Relaxed crystal structures

NpRh3 (Pm-3m), relaxed in PBE:
{"group": "Pm-3m", "cell": {"a": 4.02}, "sites": [["Np", "1a", 0, 0, 0], ["Rh", "3c", 0, 0.5, 0.5]]}

NpRh2Si2 (I4/mmm), relaxed in PBE:
{"group": "I4/mmm", "cell": {"a": 4.037, "c": 10.138}, "sites": [["Np", "2a", 0, 0, 0], ["Rh", "4d", 0, 0.5, 0.25], ["Si", "4e", 0, 0, 0.38]]}

NpRh2Ge2 (I4/mmm), relaxed in PBE:
{"group": "I4/mmm", "cell": {"a": 4.115, "c": 10.576}, "sites": [["Np", "2a", 0, 0, 0], ["Rh", "4d", 0, 0.5, 0.25], ["Ge", "4e", 0, 0, 0.3783]]}

NpRhSn (P-62m), relaxed in PBE:
{"group": "P-62m", "cell": {"a": 7.427, "c": 4.033}, "sites": [["Np", "3g", 0.5808, 0, 0.5], ["Sn", "3f", 0.2525, 0, 0], ["Rh", "2c", "1/3", "2/3", 0], ["Rh", "1b", 0, 0, 0.5]]}

NpRhGe (Pnma), relaxed in PBE:
{"group": "Pnma", "cell": {"a": 6.751, "b": 4.506, "c": 7.433}, "sites": [["Np", "4c", -0.0171, 0.25, 0.7011], ["Rh", "4c", 0.2157, 0.25, 0.0786], ["Ge", "4c", 0.3149, 0.25, 0.4135]]}

NpRh2As2 (I4/mmm), relaxed in PBE:
{"group": "I4/mmm", "cell": {"a": 4.004, "c": 11.114}, "sites": [["Np", "2a", 0, 0, 0], ["Rh", "4d", 0, 0.5, 0.25], ["As", "4e", 0, 0, 0.3811]]}

NpRh2Sb2 (I4/mmm), relaxed in PBE:
{"group": "I4/mmm", "cell": {"a": 4.263, "c": 11.704}, "sites": [["Np", "2a", 0, 0, 0], ["Rh", "4d", 0, 0.5, 0.25], ["Sb", "4e", 0, 0, 0.3781]]}

NpRh4As3 (P4/mmm), relaxed in PBE:
{"group": "P4/mmm", "cell": {"a": 4.047, "c": 8.415}, "sites": [["Np", "1a", 0, 0, 0], ["Rh", "4i", 0, 0.5, 0.3267], ["As", "2h", 0.5, 0.5, 0.162], ["As", "1b", 0, 0, 0.5]]}

NpRh3Sn2 (P6/mmm), relaxed in PBE:
{"group": "P6/mmm", "cell": {"a": 5.774, "c": 4.142}, "sites": [["Np", "1a", 0, 0, 0], ["Sn", "2c", "1/3", "2/3", 0], ["Rh", "3g", 0.5, 0, 0.5]]}

Np2Rh2Sn (P4/mbm), relaxed in PBE:
{"group": "P4/mbm", "cell": {"a": 7.534, "c": 3.687}, "sites": [["Np", "4h", 0.1699, 0.6699, 0.5], ["Rh", "4g", 0.3652, 0.8652, 0], ["Sn", "2a", 0, 0, 0]]}

NpRh2As2 (P4/nmm), relaxed in PBE:
{"group": "P4/nmm", "origin": 2, "cell": {"a": 4.243, "c": 10.025}, "sites": [["Np", "2c", 0.25, 0.25, 0.2545], ["Rh", "2a", 0.75, 0.25, 0], ["Rh", "2c", 0.25, 0.25, 0.6226], ["As", "2b", 0.75, 0.25, 0.5], ["As", "2c", 0.25, 0.25, 0.8619]]}

Np2Rh10As7 (I4/mmm), relaxed in PBE:
{"group": "I4/mmm", "cell": {"a": 4.065, "c": 38.885}, "sites": [["Np", "4e", 0, 0, 0.1069], ["Rh", "8g", 0, 0.5, 0.0374], ["Rh", "8g", 0, 0.5, 0.1756], ["Rh", "4d", 0, 0.5, 0.25], ["As", "2a", 0, 0, 0], ["As", "4e", 0, 0, 0.4272], ["As", "4e", 0, 0, 0.3595], ["As", "4e", 0, 0, 0.2139]]}
